Relaxed structures from a DFT study of one Ga atom on free-standing monolayer 1H-MoS2 with a vacancy of one Mo and all its six S neighbours

They can include metastable forms and reference structures, such as a clean host or a free molecule. Learned potentials proposed many of the starting structures, and made any amorphous part.

A slab (GaMo26S48, net moment 1 μB), relaxed in r2SCAN+rVV10:
75
Lattice="14.2758 8.2421 0 -14.2758 8.2421 0 0 0 17" pbc="T T F"
S -2.981 1.721 6.949
S 3.011 1.742 6.949
S -0.004 13.005 6.95
S -1.549 4.433 6.958
S 1.542 4.436 6.956
S -4.747 4.543 6.955
S 4.744 4.55 6.952
S -7.969 4.601 6.952
S 7.961 4.6 6.951
S -6.377 7.334 6.954
S -3.167 7.296 6.953
S -0.003 7.289 6.951
S 3.163 7.297 6.953
S 6.373 7.337 6.952
S -9.67 7.369 6.96
S 9.663 7.366 6.957
S -7.965 10.079 6.953
S -4.738 10.096 6.953
S -1.568 10.1 6.953
S 1.564 10.1 6.954
S 4.736 10.098 6.953
S 7.968 10.081 6.955
S -3.071 12.93 6.956
S 3.058 12.932 6.961
Mo -1.416 2.615 8.5
Mo 1.435 2.616 8.5
Mo -4.691 2.708 8.499
Mo 4.7 2.717 8.499
Mo -3.153 5.436 8.499
Mo -0.003 5.423 8.5
Mo 3.15 5.438 8.499
Mo -9.587 5.535 8.5
Mo -6.357 5.49 8.499
Mo 6.353 5.493 8.499
Mo 9.578 5.533 8.499
Ga -14.262 8.236 8.499
Mo -11.302 8.192 8.5
Mo -4.761 8.242 8.499
Mo -1.58 8.235 8.5
Mo 1.575 8.236 8.5
Mo 4.757 8.244 8.499
Mo 11.304 8.161 8.499
Mo -7.993 8.254 8.499
Mo 7.991 8.254 8.499
Mo -6.345 11.001 8.499
Mo -3.135 11.037 8.5
Mo 3.131 11.037 8.499
Mo 6.343 11.002 8.499
Mo -0.003 11.055 8.5
Mo -1.549 13.933 8.5
Mo 1.53 13.934 8.5
S -2.981 1.721 10.049
S -1.549 4.434 10.041
S 1.542 4.436 10.043
S -4.747 4.543 10.044
S -7.968 4.6 10.047
S 4.744 4.55 10.046
S 7.961 4.6 10.047
S -6.377 7.334 10.045
S -3.168 7.296 10.046
S -0.003 7.29 10.048
S 3.163 7.297 10.045
S 6.373 7.337 10.045
S -9.669 7.369 10.039
S 9.662 7.366 10.04
S -7.965 10.08 10.045
S -4.738 10.096 10.045
S -1.568 10.1 10.047
S 1.564 10.1 10.046
S 4.736 10.097 10.045
S 7.968 10.081 10.043
S -3.072 12.93 10.043
S 3.059 12.931 10.039
S 3.011 1.743 10.05
S -0.004 13.005 10.051
